Relaxed structures from a DFT study of these cases:
- a top Zn atom (originally bonded to 3 O) carrying 2 Cl and 2 PMe3 (the surface has 2 H on its O atoms) on bare wurtzite ZnO(10-10)
- the reaction ZnCl2(PMe3)* + PMe3(g) → ZnCl2(PMe3)2* at a top Zn atom (originally bonded to 3 O) on bare wurtzite ZnO(10-10)
- the reaction ZnCl2(PMe3)2* + 2 H* (on O) → Zn vacancy holding 2 H + ZnCl2(PMe3)2(g) at a top Zn atom (originally bonded to 3 O) on bare wurtzite ZnO(10-10)
- the reaction Zn* + 2 HCl(g) + 2 PMe3(g) → Zn vacancy holding 2 H + ZnCl2(PMe3)2(g) at a top Zn atom (originally bonded to 3 O) on bare wurtzite ZnO(10-10)
- a top Zn atom (originally bonded to 3 O) carrying 2 Cl and 1 PMe3 (the surface has 2 H on its O atoms) on bare wurtzite ZnO(10-10)
- the etch reaction ZnO(s) + 2 HCl(g) + 2 PMe3(g) → ZnCl2(PMe3)2(g) + H2O(g) of bulk ZnO (P63mc)

They can include metastable forms and reference structures, such as a clean host or a free molecule. Learned potentials proposed many of the starting structures, and made any amorphous part.

A slab (C6Cl2H20O64P2Zn64), relaxed in r2SCAN+rVV10 with the first 64 atoms held:
158
Lattice="12.232 0 0 -5.4269 10.9622 0 0 0 30" pbc="T T F"
O 2.527 0.332 6
O 8.643 0.332 6
O 4.228 3.072 6
O 10.344 3.072 6
O -0.187 5.813 6
O 5.929 5.813 6
O 1.514 8.554 6
O 7.63 8.554 6
Zn 0.992 1.289 6.344
Zn 7.108 1.289 6.344
Zn 2.693 4.03 6.344
Zn 8.809 4.03 6.344
Zn -1.722 6.77 6.344
Zn 4.394 6.77 6.344
Zn -0.02 9.511 6.344
Zn 6.096 9.511 6.344
Zn 3.892 1.382 6.815
Zn 10.008 1.382 6.815
Zn -0.522 4.123 6.815
Zn 5.593 4.123 6.815
Zn 1.179 6.863 6.815
Zn 7.295 6.863 6.815
Zn -3.236 9.604 6.815
Zn 2.88 9.604 6.815
O 5.562 0.35 6.964
O 11.678 0.35 6.964
O 1.147 3.091 6.964
O 7.263 3.091 6.964
O 2.848 5.832 6.964
O 8.964 5.832 6.964
O -1.566 8.572 6.964
O 4.55 8.572 6.964
O 3.349 1.715 8.765
O 9.465 1.715 8.765
O -1.066 4.455 8.765
O 5.05 4.455 8.765
O 0.635 7.196 8.765
O 6.751 7.196 8.765
O -3.779 9.936 8.765
O 2.336 9.936 8.765
Zn 6.102 0.01 8.878
Zn 12.218 0.01 8.878
Zn 1.687 2.75 8.878
Zn 7.803 2.75 8.878
Zn 3.389 5.491 8.878
Zn 9.505 5.491 8.878
Zn -1.026 8.231 8.878
Zn 5.09 8.231 8.878
Zn 3.021 0.02 9.675
Zn 9.136 0.02 9.675
Zn 4.722 2.76 9.675
Zn 10.838 2.76 9.675
Zn 0.307 5.501 9.675
Zn 6.423 5.501 9.675
Zn 2.008 8.242 9.675
Zn 8.124 8.242 9.675
O 0.285 1.722 9.758
O 6.401 1.722 9.758
O 1.986 4.463 9.758
O 8.102 4.463 9.758
O -2.428 7.203 9.758
O 3.688 7.203 9.758
O -0.727 9.944 9.758
O 5.389 9.944 9.758
O 2.491 0.336 11.544
O 7.613 8.588 11.55
O 8.599 0.349 11.555
Zn 0.828 1.355 11.631
Zn 6.924 1.401 11.637
O 4.188 3.081 11.572
O 10.299 3.088 11.566
Zn 2.524 4.135 11.638
Zn 8.606 4.132 11.634
O -0.214 5.835 11.559
O 5.91 5.837 11.559
Zn -1.906 6.88 11.626
O 1.486 8.571 11.555
Zn -0.189 9.622 11.623
Zn 5.933 9.596 11.64
Zn 4.238 6.877 11.656
Zn 10.01 1.361 12.413
Zn -0.535 4.133 12.413
Zn 1.185 6.869 12.439
Zn 2.894 9.588 12.43
O 5.56 0.349 12.54
Zn 3.871 1.345 12.461
Zn 5.577 4.141 12.454
O 8.961 5.822 12.521
Zn 7.293 6.92 12.518
O -1.556 8.569 12.505
Zn -3.244 9.599 12.543
O 11.672 0.348 12.586
O 1.116 3.076 12.557
O 7.245 3.088 12.566
O 2.846 5.824 12.581
O 4.556 8.575 12.584
O 9.45 1.7 14.337
O 0.583 7.23 14.345
O 2.299 9.937 14.328
O 3.371 1.691 14.355
Zn 1.791 2.783 14.399
O 5.079 4.437 14.393
O -1.061 4.505 14.359
Zn 9.441 5.52 14.425
O 6.775 7.165 14.358
Zn -1.091 8.335 14.416
O -3.679 9.984 14.366
Zn 6.843 10.729 14.438
Zn 6.048 0.015 14.461
Zn 7.762 2.746 14.496
Zn 3.434 5.502 14.535
Zn 5.177 8.19 14.559
Zn -1.346 2.738 14.911
Zn 0.526 5.428 14.922
Zn 3.849 10.846 14.921
Zn 4.892 2.633 14.993
Zn 6.659 5.417 14.967
H -3.32 7.752 15.047
Zn 2.167 8.136 14.959
O -2.496 7.259 15.213
O 0.26 1.73 15.303
O 2.017 4.431 15.323
O 8.186 4.407 15.346
Zn -2.315 10.9 15.319
O 6.437 1.675 15.355
O 3.706 7.208 15.352
O -0.683 9.93 15.358
O 5.385 9.952 15.36
H 0.536 1.592 16.222
H 7.638 8.68 16.46
H 0.481 8.823 16.659
H 6.148 0.635 17.355
Cl 2.493 0.732 17.429
H -2.695 6.62 17.357
H 6.442 7.783 17.422
C 7.182 8.588 17.447
C 0.837 8.525 17.654
H 1.929 8.538 17.728
H 6.672 9.527 17.66
H 0.476 7.521 17.883
H 8.254 5.881 18.337
C -3.161 6.606 18.345
C 6.351 0.339 18.388
H 7.431 0.24 18.527
P -3.787 8.271 18.7
P 0.097 9.74 18.784
Zn -2.231 10.005 18.945
H 5.973 1.115 19.055
H -2.431 6.313 19.101
H 6.727 7.365 20.153
C 7.521 8.107 20.255
C 0.737 9.29 20.424
H 1.829 9.268 20.42
H 7.097 9.076 20.52
H 0.36 8.308 20.711
Cl -2.48 10.874 20.973
H 8.199 7.817 21.057
H 0.376 10.015 21.153

A slab (C6Cl2H20O64P2Zn64), relaxed in r2SCAN+rVV10 with the first 64 atoms held:
158
Lattice="12.232 0 0 -5.4269 10.9622 0 0 0 30" pbc="T T F"
O 2.527 0.332 6
O 8.643 0.332 6
O 4.228 3.072 6
O 10.344 3.072 6
O -0.187 5.813 6
O 5.929 5.813 6
O 1.514 8.554 6
O 7.63 8.554 6
Zn 0.992 1.289 6.344
Zn 7.108 1.289 6.344
Zn 2.693 4.03 6.344
Zn 8.809 4.03 6.344
Zn -1.722 6.77 6.344
Zn 4.394 6.77 6.344
Zn -0.02 9.511 6.344
Zn 6.096 9.511 6.344
Zn 3.892 1.382 6.815
Zn 10.008 1.382 6.815
Zn -0.522 4.123 6.815
Zn 5.593 4.123 6.815
Zn 1.179 6.863 6.815
Zn 7.295 6.863 6.815
Zn -3.236 9.604 6.815
Zn 2.88 9.604 6.815
O 5.562 0.35 6.964
O 11.678 0.35 6.964
O 1.147 3.091 6.964
O 7.263 3.091 6.964
O 2.848 5.832 6.964
O 8.964 5.832 6.964
O -1.566 8.572 6.964
O 4.55 8.572 6.964
O 3.349 1.715 8.765
O 9.465 1.715 8.765
O -1.066 4.455 8.765
O 5.05 4.455 8.765
O 0.635 7.196 8.765
O 6.751 7.196 8.765
O -3.779 9.936 8.765
O 2.336 9.936 8.765
Zn 6.102 0.01 8.878
Zn 12.218 0.01 8.878
Zn 1.687 2.75 8.878
Zn 7.803 2.75 8.878
Zn 3.389 5.491 8.878
Zn 9.505 5.491 8.878
Zn -1.026 8.231 8.878
Zn 5.09 8.231 8.878
Zn 3.021 0.02 9.675
Zn 9.136 0.02 9.675
Zn 4.722 2.76 9.675
Zn 10.838 2.76 9.675
Zn 0.307 5.501 9.675
Zn 6.423 5.501 9.675
Zn 2.008 8.242 9.675
Zn 8.124 8.242 9.675
O 0.285 1.722 9.758
O 6.401 1.722 9.758
O 1.986 4.463 9.758
O 8.102 4.463 9.758
O -2.428 7.203 9.758
O 3.688 7.203 9.758
O -0.727 9.944 9.758
O 5.389 9.944 9.758
O 7.597 8.566 11.547
O 2.501 0.345 11.554
O 8.606 0.348 11.552
Zn 0.821 1.355 11.637
Zn 6.935 1.394 11.632
O 4.196 3.107 11.553
O 10.293 3.084 11.553
Zn 2.528 4.132 11.627
Zn 8.606 4.132 11.633
O -0.222 5.833 11.57
O 5.907 5.819 11.567
Zn -1.92 6.882 11.638
Zn 4.259 6.883 11.642
O 1.482 8.581 11.554
Zn -0.206 9.619 11.625
Zn 5.929 9.605 11.658
Zn 3.895 1.394 12.436
Zn 10.014 1.365 12.428
Zn -0.55 4.113 12.409
Zn 1.175 6.884 12.419
Zn 2.908 9.591 12.421
O 5.554 0.349 12.527
Zn 5.591 4.116 12.485
O 8.959 5.814 12.538
Zn 7.285 6.904 12.538
O -1.565 8.571 12.536
Zn -3.281 9.588 12.519
O 11.674 0.347 12.586
O 1.131 3.1 12.554
O 7.255 3.077 12.557
O 2.832 5.832 12.568
O 4.556 8.563 12.598
O 9.44 1.713 14.331
O 3.405 1.752 14.331
O -3.714 10.002 14.346
O 2.316 9.961 14.313
Zn 6.068 0.047 14.435
Zn 1.677 2.594 14.39
O -1.097 4.441 14.353
O 5.065 4.403 14.396
Zn 3.538 5.576 14.408
O 6.764 7.135 14.376
O 0.619 7.242 14.36
Zn 7.748 2.733 14.488
Zn 9.406 5.464 14.451
Zn -1.083 8.322 14.453
Zn 5.215 8.215 14.598
Zn -5.384 10.887 14.55
Zn -1.25 2.616 14.95
Zn 0.365 5.471 14.872
Zn 2.202 8.177 14.942
Zn -2.199 10.893 14.949
Zn 3.882 10.863 14.924
Zn 6.627 5.397 15.007
O -2.436 7.188 15.243
H -3.276 7.673 15.177
Zn 4.836 2.681 15.313
O 1.975 4.472 15.253
O 0.306 1.715 15.362
O 6.428 1.676 15.36
O 8.143 4.381 15.378
O 3.704 7.203 15.357
O -0.657 9.94 15.376
O 5.4 9.953 15.393
H 2.218 4.281 16.174
H -3.666 9.616 16.57
H 1.606 10.893 16.729
Cl 3.799 3.081 17.369
H 0.609 1.12 17.479
H 7.167 2.552 17.534
H -2.5 8.714 17.543
C -3.421 9.295 17.586
C 1.678 10.479 17.735
H 1.143 9.53 17.762
H -4.239 8.661 17.936
H 2.724 10.329 18.016
C 0.649 0.701 18.491
H 12.018 0.048 18.638
C 7.264 2.252 18.581
P -3.248 10.717 18.699
P 6.318 0.727 18.833
Zn 4.025 1.207 18.799
H 8.318 2.092 18.819
H 0.634 1.512 19.221
H 6.86 3.037 19.222
H -4.307 9.421 20.445
C -3.373 9.977 20.354
C 6.745 0.181 20.512
H -2.536 9.294 20.513
H 7.828 0.122 20.632
H 0.886 10.159 20.7
Cl 3.71 2.131 20.813
H -3.322 10.766 21.104
H 6.323 0.883 21.23

A slab (C6Cl2H20O64P2Zn64), relaxed in r2SCAN+rVV10 with the first 64 atoms held:
158
Lattice="12.232 0 0 -5.4269 10.9622 0 0 0 30" pbc="T T F"
O 2.527 0.332 6
O 8.643 0.332 6
O 4.228 3.072 6
O 10.344 3.072 6
O -0.187 5.813 6
O 5.929 5.813 6
O 1.514 8.554 6
O 7.63 8.554 6
Zn 0.992 1.289 6.344
Zn 7.108 1.289 6.344
Zn 2.693 4.03 6.344
Zn 8.809 4.03 6.344
Zn -1.722 6.77 6.344
Zn 4.394 6.77 6.344
Zn -0.02 9.511 6.344
Zn 6.096 9.511 6.344
Zn 3.892 1.382 6.815
Zn 10.008 1.382 6.815
Zn -0.522 4.123 6.815
Zn 5.593 4.123 6.815
Zn 1.179 6.863 6.815
Zn 7.295 6.863 6.815
Zn -3.236 9.604 6.815
Zn 2.88 9.604 6.815
O 5.562 0.35 6.964
O 11.678 0.35 6.964
O 1.147 3.091 6.964
O 7.263 3.091 6.964
O 2.848 5.832 6.964
O 8.964 5.832 6.964
O -1.566 8.572 6.964
O 4.55 8.572 6.964
O 3.349 1.715 8.765
O 9.465 1.715 8.765
O -1.066 4.455 8.765
O 5.05 4.455 8.765
O 0.635 7.196 8.765
O 6.751 7.196 8.765
O -3.779 9.936 8.765
O 2.336 9.936 8.765
Zn 6.102 0.01 8.878
Zn 12.218 0.01 8.878
Zn 1.687 2.75 8.878
Zn 7.803 2.75 8.878
Zn 3.389 5.491 8.878
Zn 9.505 5.491 8.878
Zn -1.026 8.231 8.878
Zn 5.09 8.231 8.878
Zn 3.021 0.02 9.675
Zn 9.136 0.02 9.675
Zn 4.722 2.76 9.675
Zn 10.838 2.76 9.675
Zn 0.307 5.501 9.675
Zn 6.423 5.501 9.675
Zn 2.008 8.242 9.675
Zn 8.124 8.242 9.675
O 0.285 1.722 9.758
O 6.401 1.722 9.758
O 1.986 4.463 9.758
O 8.102 4.463 9.758
O -2.428 7.203 9.758
O 3.688 7.203 9.758
O -0.727 9.944 9.758
O 5.389 9.944 9.758
O 2.483 0.326 11.553
O 8.602 0.357 11.564
Zn 0.835 1.383 11.64
Zn 6.918 1.409 11.639
O 4.193 3.079 11.571
O 10.308 3.099 11.556
Zn 8.616 4.133 11.631
O -0.216 5.823 11.556
O 5.913 5.841 11.566
Zn -1.902 6.867 11.625
Zn 4.234 6.862 11.635
O 1.474 8.562 11.553
O 7.621 8.584 11.554
Zn -0.205 9.619 11.623
Zn 5.956 9.6 11.623
Zn 2.518 4.123 11.657
Zn 10.022 1.385 12.405
Zn -0.514 4.116 12.434
Zn 1.18 6.851 12.434
Zn 2.87 9.592 12.403
O 5.555 0.347 12.532
Zn 3.852 1.354 12.478
Zn 5.576 4.138 12.458
O 8.961 5.818 12.525
Zn 7.315 6.91 12.511
O -1.564 8.561 12.502
O 11.662 0.334 12.569
O 1.14 3.076 12.587
O 7.249 3.096 12.563
O 2.857 5.832 12.581
O 4.546 8.59 12.553
Zn -3.248 9.596 12.572
O 9.474 1.752 14.328
O -1.097 4.507 14.346
O 0.574 7.198 14.335
O 2.314 9.897 14.332
Zn 0.182 0.023 14.407
O 3.38 1.678 14.371
O 5.081 4.428 14.399
Zn 9.433 5.508 14.439
O 6.781 7.183 14.358
Zn 5.127 8.087 14.395
Zn -1.095 8.308 14.408
O -3.681 9.942 14.413
Zn 0.606 10.96 14.443
Zn 7.777 2.786 14.493
Zn 3.424 5.479 14.537
Zn 1.726 2.702 14.559
Zn 9.166 0.001 14.864
Zn -1.211 2.704 14.938
Zn 0.502 5.38 14.914
Zn 4.906 2.612 14.997
Zn 6.638 5.434 14.976
H -3.336 7.768 15.022
Zn 2.138 8.09 14.964
O -2.522 7.264 15.201
O 0.268 1.695 15.324
O 6.474 1.654 15.319
O 2.022 4.44 15.325
O 5.356 9.967 15.277
O 8.155 4.433 15.374
O 3.718 7.213 15.351
O -0.663 9.893 15.352
Zn -2.3 10.888 15.352
H 5.575 9.837 16.207
H 7.804 8.909 16.529
H 0.552 8.773 16.611
H 6.39 0.565 17.309
H -2.659 6.706 17.293
Cl 2.808 0.762 17.497
H 6.559 8.111 17.532
C 7.374 8.841 17.532
C 0.966 8.442 17.575
H 2.06 8.396 17.58
H 0.571 7.452 17.813
H 7.007 9.832 17.816
C 6.66 0.237 18.318
H 8.268 6.022 18.285
C -3.097 6.687 18.294
H 7.741 0.082 18.377
P -3.578 8.377 18.736
P 0.353 9.679 18.757
H 6.376 1.023 19.02
H -2.37 6.314 19.017
Zn -1.948 10.057 18.97
H 6.928 7.507 20.206
C 7.752 8.216 20.303
H 2.142 9.141 20.313
C 1.053 9.19 20.36
H 7.378 9.195 20.605
H 0.661 8.214 20.65
Cl -2.128 10.821 21.05
H -3.793 7.88 21.08
H 0.739 9.914 21.111

A slab (C6Cl2H20O64P2Zn64), relaxed in r2SCAN+rVV10 with the first 64 atoms held:
158
Lattice="12.232 0 0 -5.4269 10.9622 0 0 0 30" pbc="T T F"
O 2.527 0.332 6
O 8.643 0.332 6
O 4.228 3.072 6
O 10.344 3.072 6
O -0.187 5.813 6
O 5.929 5.813 6
O 1.514 8.554 6
O 7.63 8.554 6
Zn 0.992 1.289 6.344
Zn 7.108 1.289 6.344
Zn 2.693 4.03 6.344
Zn 8.809 4.03 6.344
Zn -1.722 6.77 6.344
Zn 4.394 6.77 6.344
Zn -0.02 9.511 6.344
Zn 6.096 9.511 6.344
Zn 3.892 1.382 6.815
Zn 10.008 1.382 6.815
Zn -0.522 4.123 6.815
Zn 5.593 4.123 6.815
Zn 1.179 6.863 6.815
Zn 7.295 6.863 6.815
Zn -3.236 9.604 6.815
Zn 2.88 9.604 6.815
O 5.562 0.35 6.964
O 11.678 0.35 6.964
O 1.147 3.091 6.964
O 7.263 3.091 6.964
O 2.848 5.832 6.964
O 8.964 5.832 6.964
O -1.566 8.572 6.964
O 4.55 8.572 6.964
O 3.349 1.715 8.765
O 9.465 1.715 8.765
O -1.066 4.455 8.765
O 5.05 4.455 8.765
O 0.635 7.196 8.765
O 6.751 7.196 8.765
O -3.779 9.936 8.765
O 2.336 9.936 8.765
Zn 6.102 0.01 8.878
Zn 12.218 0.01 8.878
Zn 1.687 2.75 8.878
Zn 7.803 2.75 8.878
Zn 3.389 5.491 8.878
Zn 9.505 5.491 8.878
Zn -1.026 8.231 8.878
Zn 5.09 8.231 8.878
Zn 3.021 0.02 9.675
Zn 9.136 0.02 9.675
Zn 4.722 2.76 9.675
Zn 10.838 2.76 9.675
Zn 0.307 5.501 9.675
Zn 6.423 5.501 9.675
Zn 2.008 8.242 9.675
Zn 8.124 8.242 9.675
O 0.285 1.722 9.758
O 6.401 1.722 9.758
O 1.986 4.463 9.758
O 8.102 4.463 9.758
O -2.428 7.203 9.758
O 3.688 7.203 9.758
O -0.727 9.944 9.758
O 5.389 9.944 9.758
O 2.483 0.323 11.547
O 4.194 3.109 11.549
O 8.609 0.356 11.56
Zn 0.838 1.386 11.638
Zn 6.926 1.405 11.634
O 10.299 3.096 11.554
Zn 8.611 4.139 11.631
O -0.221 5.835 11.555
O 5.911 5.822 11.579
Zn -1.909 6.875 11.632
Zn 4.238 6.853 11.636
O 1.478 8.56 11.556
O 7.622 8.575 11.563
Zn -0.204 9.611 11.624
Zn 5.956 9.595 11.622
Zn 2.512 4.132 11.658
Zn 3.885 1.372 12.412
Zn 10.027 1.381 12.407
Zn -0.536 4.13 12.43
Zn 1.177 6.852 12.439
Zn 2.878 9.594 12.402
O 5.567 0.338 12.53
O 7.243 3.096 12.548
Zn 5.555 4.126 12.512
O 8.968 5.815 12.541
Zn 7.313 6.895 12.518
O -1.57 8.568 12.517
O 11.671 0.329 12.574
O 1.117 3.09 12.566
O 2.855 5.834 12.592
O 4.551 8.584 12.556
Zn -3.257 9.6 12.573
O 3.374 1.748 14.25
O 9.48 1.733 14.326
O -1.103 4.505 14.348
O 0.556 7.224 14.343
O 2.332 9.915 14.326
Zn 0.191 0.03 14.409
Zn 6.054 0.016 14.447
O 6.781 7.149 14.367
Zn 5.136 8.064 14.393
Zn -1.125 8.324 14.428
O -3.652 9.975 14.432
Zn 1.712 2.732 14.519
Zn 7.769 2.772 14.452
O 5.063 4.386 14.459
Zn 9.423 5.506 14.467
Zn 3.423 5.468 14.553
Zn -1.207 2.697 14.924
Zn 0.481 5.406 14.922
Zn 2.141 8.102 14.918
Zn 3.788 10.937 14.908
Zn 6.623 5.401 14.992
H -3.332 7.731 15.142
Zn 3.2 0.031 15.17
Zn 4.821 2.602 15.227
O 0.282 1.702 15.332
O 6.47 1.673 15.319
O 1.994 4.454 15.323
O -2.5 7.241 15.258
O 3.703 7.221 15.342
O 5.406 9.937 15.295
O 8.15 4.401 15.38
O -0.668 9.923 15.367
H 5.627 9.796 16.222
H 7.856 0.766 16.543
H 0.01 8.356 16.813
H -2.854 9.208 16.946
Cl 3.595 1.643 17.223
H 7.085 3.178 17.394
C 8.302 0.464 17.505
H 9.3 0.891 17.644
H 2.909 10.339 17.599
H -0.588 6.992 17.804
C -0.122 7.98 17.83
C -2.847 8.954 18.007
H -3.167 7.915 18.105
H 0.845 7.914 18.333
C 7.258 2.954 18.449
H -3.531 9.614 18.543
P 7.121 1.166 18.703
H 8.253 3.311 18.722
P -1.182 9.177 18.687
Zn 4.883 0.465 18.756
H 6.508 3.455 19.062
C 7.876 0.865 20.328
H 8.884 1.282 20.374
H -1.7 7.52 20.385
C -1.316 8.542 20.384
H 2.494 10.755 20.523
Cl 4.303 1.191 20.789
H -0.337 8.562 20.863
H -1.977 9.194 20.955
H 7.243 1.32 21.09

A slab (C6Cl2H20O64P2Zn64), relaxed in r2SCAN+rVV10 with the first 64 atoms held:
158
Lattice="12.232 0 0 -5.4269 10.9622 0 0 0 30" pbc="T T F"
O 2.527 0.332 6
O 8.643 0.332 6
O 4.228 3.072 6
O 10.344 3.072 6
O -0.187 5.813 6
O 5.929 5.813 6
O 1.514 8.554 6
O 7.63 8.554 6
Zn 0.992 1.289 6.344
Zn 7.108 1.289 6.344
Zn 2.693 4.03 6.344
Zn 8.809 4.03 6.344
Zn -1.722 6.77 6.344
Zn 4.394 6.77 6.344
Zn -0.02 9.511 6.344
Zn 6.096 9.511 6.344
Zn 3.892 1.382 6.815
Zn 10.008 1.382 6.815
Zn -0.522 4.123 6.815
Zn 5.593 4.123 6.815
Zn 1.179 6.863 6.815
Zn 7.295 6.863 6.815
Zn -3.236 9.604 6.815
Zn 2.88 9.604 6.815
O 5.562 0.35 6.964
O 11.678 0.35 6.964
O 1.147 3.091 6.964
O 7.263 3.091 6.964
O 2.848 5.832 6.964
O 8.964 5.832 6.964
O -1.566 8.572 6.964
O 4.55 8.572 6.964
O 3.349 1.715 8.765
O 9.465 1.715 8.765
O -1.066 4.455 8.765
O 5.05 4.455 8.765
O 0.635 7.196 8.765
O 6.751 7.196 8.765
O -3.779 9.936 8.765
O 2.336 9.936 8.765
Zn 6.102 0.01 8.878
Zn 12.218 0.01 8.878
Zn 1.687 2.75 8.878
Zn 7.803 2.75 8.878
Zn 3.389 5.491 8.878
Zn 9.505 5.491 8.878
Zn -1.026 8.231 8.878
Zn 5.09 8.231 8.878
Zn 3.021 0.02 9.675
Zn 9.136 0.02 9.675
Zn 4.722 2.76 9.675
Zn 10.838 2.76 9.675
Zn 0.307 5.501 9.675
Zn 6.423 5.501 9.675
Zn 2.008 8.242 9.675
Zn 8.124 8.242 9.675
O 0.285 1.722 9.758
O 6.401 1.722 9.758
O 1.986 4.463 9.758
O 8.102 4.463 9.758
O -2.428 7.203 9.758
O 3.688 7.203 9.758
O -0.727 9.944 9.758
O 5.389 9.944 9.758
O 8.603 0.357 11.549
O 7.609 8.566 11.542
O 2.505 0.339 11.566
Zn 0.834 1.381 11.634
Zn 6.929 1.391 11.624
O 4.18 3.099 11.55
O 10.301 3.07 11.571
Zn 8.626 4.126 11.628
O -0.215 5.823 11.568
O 5.916 5.831 11.56
Zn -1.897 6.872 11.632
Zn 4.236 6.855 11.633
O 1.484 8.583 11.562
Zn -0.197 9.625 11.629
Zn 5.947 9.6 11.621
Zn 2.502 4.141 11.655
Zn -0.537 4.111 12.444
Zn 1.175 6.876 12.444
Zn 2.9 9.611 12.437
O 11.668 0.338 12.55
Zn 3.872 1.409 12.469
Zn 9.998 1.354 12.467
Zn 5.57 4.127 12.454
O 8.97 5.811 12.535
Zn 7.311 6.896 12.514
O -1.551 8.564 12.536
O 4.555 8.575 12.536
Zn -3.257 9.571 12.509
O 5.55 0.365 12.551
O 1.131 3.078 12.575
O 7.248 3.079 12.554
O 2.84 5.843 12.569
O 5.057 4.427 14.345
O 2.35 9.953 14.322
Zn 0.135 0.014 14.396
Zn 6.09 0.004 14.425
O 3.402 1.739 14.385
O 9.451 1.681 14.375
Zn 7.794 2.767 14.432
O -1.12 4.481 14.367
O 0.589 7.225 14.371
O 6.792 7.169 14.356
Zn 5.142 8.097 14.386
O -3.72 9.924 14.352
Zn 1.696 2.726 14.525
Zn 3.407 5.493 14.523
Zn 9.414 5.518 14.456
Zn -1.085 8.291 14.458
Zn -1.23 2.656 14.95
Zn 0.471 5.396 14.914
Zn 2.168 8.154 14.946
Zn -2.24 10.874 14.936
Zn 6.581 5.426 14.956
H -3.307 7.748 15.172
O 5.42 9.928 15.247
O 0.29 1.684 15.333
Zn 4.758 2.771 15.3
O 1.998 4.451 15.297
O -2.485 7.238 15.281
O 3.713 7.22 15.314
Zn 3.707 10.959 15.267
O 6.445 1.689 15.378
O 8.108 4.415 15.358
O -0.662 9.948 15.355
H 5.638 9.763 16.172
H 9.637 3.726 16.754
H 0.173 8.834 17.212
Zn 6.606 1.566 17.295
H -2.097 10.186 17.358
Cl 4.592 3.204 17.546
Cl 3.315 10.828 17.502
H 10.229 2.223 17.575
H 7.594 5.227 17.638
C 9.776 3.206 17.708
H 3.171 0.874 18.035
C 0.394 9.108 18.246
C -1.878 10.829 18.211
P 8.106 3.035 18.41
H -1.828 3.811 18.364
H 1.455 8.974 18.449
P -0.069 10.853 18.428
C 7.573 4.756 18.622
H -0.201 8.491 18.923
H 6.558 4.791 19.014
H -2.356 10.409 19.098
H 8.257 5.284 19.29
H 8.823 1.454 20.085
C 8.433 2.471 20.113
C 5.544 0.199 20.218
H 5.192 1.207 20.447
H 6.595 0.119 20.496
H 9.163 3.124 20.595
H 7.509 2.483 20.692
H -0.463 10.441 20.798
